Relaxed crystal structures

SrPb7Zr4Ti4O24 (Fmm2), relaxed in r2SCANh:
{"group": "Fmm2", "cell": {"a": 11.331, "b": 11.348, "c": 16.69}, "sites": [["Sr", "4a", 0, 0, 0], ["Pb", "4a", 0, 0, 0.2422], ["Pb", "4a", 0, 0, 0.4872], ["Pb", "4a", 0, 0, 0.7401], ["Pb", "8b", 0.25, 0.25, 0.2405], ["Pb", "8b", 0.25, 0.25, 0.4892], ["Zr", "8c", 0, 0.2489, 0.6289], ["Zr", "8d", 0.2488, 0, 0.8787], ["Ti", "8c", 0, 0.2469, 0.8801], ["Ti", "8d", 0.2484, 0, 0.1297], ["O", "8c", 0, 0.2393, 0.0134], ["O", "8c", 0, 0.2498, 0.2715], ["O", "8d", 0.2402, 0, 0.0217], ["O", "8d", 0.2489, 0, 0.2626], ["O", "16e", 0.1203, 0.1275, 0.4002], ["O", "16e", 0.123, 0.1304, 0.8956], ["O", "16e", 0.1261, 0.1197, 0.1475], ["O", "16e", 0.13, 0.1215, 0.647]]}

Pb8Zr4Ti3SiO24 (I4mm), relaxed in r2SCANh:
{"group": "I4mm", "cell": {"a": 7.974, "c": 16.423}, "sites": [["Pb", "8c", 0.2441, 0.2441, 0], ["Pb", "8c", 0.2473, 0.2473, 0.2467], ["Zr", "2a", 0, 0, 0.3831], ["Zr", "2a", 0, 0, 0.8844], ["Zr", "4b", 0, 0.5, 0.1355], ["Ti", "2a", 0, 0, 0.6337], ["Ti", "4b", 0, 0.5, 0.3857], ["Si", "2a", 0, 0, 0.141], ["O", "2a", 0, 0, 0.0355], ["O", "2a", 0, 0, 0.2595], ["O", "2a", 0, 0, 0.5239], ["O", "2a", 0, 0, 0.7676], ["O", "4b", 0, 0.5, 0.0176], ["O", "4b", 0, 0.5, 0.2741], ["O", "8d", 0.2309, 0, 0.1503], ["O", "8d", 0.2431, 0, 0.6518], ["O", "8d", 0.257, 0, 0.9044], ["O", "8d", 0.2575, 0, 0.3994]]}

RaPb7Zr4Ti4O24 (Fmm2), relaxed in r2SCANh:
{"group": "Fmm2", "cell": {"a": 11.36, "b": 11.408, "c": 16.772}, "sites": [["Ra", "4a", 0, 0, 0], ["Pb", "4a", 0, 0, 0.2335], ["Pb", "4a", 0, 0, 0.4796], ["Pb", "4a", 0, 0, 0.7329], ["Pb", "8b", 0.25, 0.25, 0.2323], ["Pb", "8b", 0.25, 0.25, 0.4778], ["Zr", "8c", 0, 0.247, 0.6212], ["Zr", "8d", 0.2499, 0, 0.869], ["Ti", "8c", 0, 0.2498, 0.3701], ["Ti", "8d", 0.2486, 0, 0.6223], ["O", "8c", 0, 0.2463, 0.2626], ["O", "8c", 0, 0.2496, 0.5057], ["O", "8d", 0.2456, 0, 0.254], ["O", "8d", 0.2487, 0, 0.5146], ["O", "16e", 0.1199, 0.1264, 0.3895], ["O", "16e", 0.1256, 0.1339, 0.8851], ["O", "16e", 0.1274, 0.1207, 0.1372], ["O", "16e", 0.1284, 0.1204, 0.6421]]}

Pb8Zr5Ti3O24 (I4mm), no spin, relaxed in r2SCANh:
{"group": "I4mm", "cell": {"a": 8.062, "c": 16.992}, "sites": [["Pb", "8c", 0.2511, 0.2511, 0], ["Pb", "8c", 0.2585, 0.2585, 0.254], ["Zr", "2a", 0, 0, 0.3908], ["Zr", "2a", 0, 0, 0.8946], ["Zr", "4b", 0, 0.5, 0.1405], ["Ti", "2a", 0, 0, 0.6416], ["Ti", "4b", 0, 0.5, 0.3926], ["Zr", "2a", 0, 0, 0.1449], ["O", "2a", 0, 0, 0.0273], ["O", "2a", 0, 0, 0.2787], ["O", "2a", 0, 0, 0.5367], ["O", "2a", 0, 0, 0.7786], ["O", "4b", 0, 0.5, 0.0271], ["O", "4b", 0, 0.5, 0.2881], ["O", "8d", 0.2522, 0, 0.1663], ["O", "8d", 0.2415, 0, 0.6626], ["O", "8d", 0.2582, 0, 0.9103], ["O", "8d", 0.2565, 0, 0.4128]]}

Pb9Zr4Ti3O24 (I4mm), no spin, relaxed in r2SCANh:
{"group": "I4mm", "cell": {"a": 8.073, "c": 17.094}, "sites": [["Pb", "8c", 0.2501, 0.2501, 0], ["Pb", "8c", 0.2601, 0.2601, 0.2549], ["Zr", "2a", 0, 0, 0.3925], ["Zr", "2a", 0, 0, 0.8952], ["Zr", "4b", 0, 0.5, 0.1406], ["Ti", "2a", 0, 0, 0.6417], ["Ti", "4b", 0, 0.5, 0.3931], ["Pb", "2a", 0, 0, 0.1471], ["O", "2a", 0, 0, 0.0253], ["O", "2a", 0, 0, 0.2812], ["O", "2a", 0, 0, 0.5378], ["O", "2a", 0, 0, 0.7802], ["O", "4b", 0, 0.5, 0.0284], ["O", "4b", 0, 0.5, 0.2897], ["O", "8d", 0.256, 0, 0.1695], ["O", "8d", 0.2411, 0, 0.6637], ["O", "8d", 0.2584, 0, 0.9109], ["O", "8d", 0.2566, 0, 0.4143]]}

Pb7CdZr4Ti4O24 (Fmm2), relaxed in r2SCANh:
{"group": "Fmm2", "cell": {"a": 11.239, "b": 11.273, "c": 16.964}, "sites": [["Pb", "4a", 0, 0, 0], ["Pb", "4a", 0, 0, 0.2446], ["Pb", "4a", 0, 0, 0.4929], ["Pb", "8b", 0.25, 0.25, 0.2477], ["Pb", "8b", 0.25, 0.25, 0.4971], ["Cd", "4a", 0, 0, 0.7371], ["Zr", "8c", 0, 0.2486, 0.6352], ["Zr", "8d", 0.2463, 0, 0.884], ["Ti", "8c", 0, 0.2463, 0.8857], ["Ti", "8d", 0.2466, 0, 0.6363], ["O", "8c", 0, 0.2308, 0.7803], ["O", "8c", 0, 0.2481, 0.5218], ["O", "8d", 0.2217, 0, 0.7716], ["O", "8d", 0.2493, 0, 0.0307], ["O", "16e", 0.1208, 0.1282, 0.9107], ["O", "16e", 0.1225, 0.1297, 0.4017], ["O", "16e", 0.1277, 0.1196, 0.1613], ["O", "16e", 0.1298, 0.1229, 0.6522]]}

Pb8Zr4Ti3SnO24 (I4mm), relaxed in r2SCANh:
{"group": "I4mm", "cell": {"a": 8.069, "c": 16.749}, "sites": [["Pb", "8c", 0.2415, 0.2415, 0], ["Pb", "8c", 0.2489, 0.2489, 0.2472], ["Zr", "2a", 0, 0, 0.1412], ["Zr", "2a", 0, 0, 0.6375], ["Zr", "4b", 0, 0.5, 0.3868], ["Ti", "2a", 0, 0, 0.8871], ["Ti", "4b", 0, 0.5, 0.1382], ["Sn", "2a", 0, 0, 0.3944], ["O", "2a", 0, 0, 0.0234], ["O", "2a", 0, 0, 0.2741], ["O", "2a", 0, 0, 0.522], ["O", "2a", 0, 0, 0.7804], ["O", "4b", 0, 0.5, 0.0313], ["O", "4b", 0, 0.5, 0.2715], ["O", "8d", 0.2414, 0, 0.9074], ["O", "8d", 0.2499, 0, 0.4087], ["O", "8d", 0.2568, 0, 0.657], ["O", "8d", 0.2583, 0, 0.1551]]}

BaPb7Zr4Ti4O24 (Fmm2), relaxed in r2SCANh:
{"group": "Fmm2", "cell": {"a": 11.355, "b": 11.394, "c": 16.692}, "sites": [["Ba", "4a", 0, 0, 0], ["Pb", "4a", 0, 0, 0.2349], ["Pb", "4a", 0, 0, 0.4805], ["Pb", "4a", 0, 0, 0.7339], ["Pb", "8b", 0.25, 0.25, 0.2336], ["Pb", "8b", 0.25, 0.25, 0.4803], ["Zr", "8c", 0, 0.2475, 0.6223], ["Zr", "8d", 0.2493, 0, 0.871], ["Ti", "8c", 0, 0.2489, 0.8722], ["Ti", "8d", 0.2497, 0, 0.6232], ["O", "8c", 0, 0.2471, 0.0063], ["O", "8c", 0, 0.2477, 0.2637], ["O", "8d", 0.2467, 0, 0.255], ["O", "8d", 0.2478, 0, 0.0149], ["O", "16e", 0.1201, 0.1268, 0.3912], ["O", "16e", 0.1246, 0.1327, 0.8871], ["O", "16e", 0.1266, 0.1201, 0.1384], ["O", "16e", 0.1291, 0.1208, 0.6419]]}

CaPb7Zr4Ti4O24 (Fmm2), relaxed in r2SCANh:
{"group": "Fmm2", "cell": {"a": 11.275, "b": 11.292, "c": 16.874}, "sites": [["Ca", "4a", 0, 0, 0], ["Pb", "4a", 0, 0, 0.2465], ["Pb", "4a", 0, 0, 0.4969], ["Pb", "4a", 0, 0, 0.7421], ["Pb", "8b", 0.25, 0.25, 0.2444], ["Pb", "8b", 0.25, 0.25, 0.4939], ["Zr", "8c", 0, 0.249, 0.1061], ["Zr", "8d", 0.2489, 0, 0.8566], ["Ti", "8c", 0, 0.2469, 0.8554], ["Ti", "8d", 0.2459, 0, 0.1044], ["O", "8c", 0, 0.2336, 0.9614], ["O", "8c", 0, 0.2482, 0.2202], ["O", "8d", 0.2311, 0, 0.9698], ["O", "8d", 0.2487, 0, 0.211], ["O", "16e", 0.1204, 0.1271, 0.8325], ["O", "16e", 0.1221, 0.1302, 0.3388], ["O", "16e", 0.1282, 0.1204, 0.5817], ["O", "16e", 0.1282, 0.1215, 0.0874]]}

Pb8Zr4Ti3GeO24 (I4mm), relaxed in r2SCANh:
{"group": "I4mm", "cell": {"a": 8.008, "c": 16.519}, "sites": [["Pb", "8c", 0.2461, 0.2461, 0], ["Pb", "8c", 0.249, 0.249, 0.2512], ["Zr", "2a", 0, 0, 0.112], ["Zr", "2a", 0, 0, 0.6142], ["Zr", "4b", 0, 0.5, 0.3629], ["Ti", "2a", 0, 0, 0.3636], ["Ti", "4b", 0, 0.5, 0.1124], ["Ge", "2a", 0, 0, 0.8572], ["O", "2a", 0, 0, 0.2291], ["O", "2a", 0, 0, 0.4725], ["O", "2a", 0, 0, 0.7346], ["O", "2a", 0, 0, 0.9686], ["O", "4b", 0, 0.5, 0.2225], ["O", "4b", 0, 0.5, 0.4801], ["O", "8d", 0.2384, 0, 0.8463], ["O", "8d", 0.2426, 0, 0.345], ["O", "8d", 0.2573, 0, 0.5967], ["O", "8d", 0.2576, 0, 0.0945]]}

Pb8HfZr4Ti3O24 (I4mm), relaxed in r2SCANh:
{"group": "I4mm", "cell": {"a": 8.063, "c": 16.936}, "sites": [["Pb", "8c", 0.2414, 0.2414, 0], ["Pb", "8c", 0.2492, 0.2492, 0.2537], ["Hf", "2a", 0, 0, 0.6083], ["Zr", "2a", 0, 0, 0.3634], ["Zr", "2a", 0, 0, 0.8591], ["Zr", "4b", 0, 0.5, 0.1135], ["Ti", "2a", 0, 0, 0.1125], ["Ti", "4b", 0, 0.5, 0.3615], ["O", "2a", 0, 0, 0.2178], ["O", "2a", 0, 0, 0.4762], ["O", "2a", 0, 0, 0.7261], ["O", "2a", 0, 0, 0.9755], ["O", "4b", 0, 0.5, 0.2273], ["O", "4b", 0, 0.5, 0.4665], ["O", "8d", 0.2414, 0, 0.0917], ["O", "8d", 0.2514, 0, 0.5887], ["O", "8d", 0.2565, 0, 0.3418], ["O", "8d", 0.2583, 0, 0.8439]]}
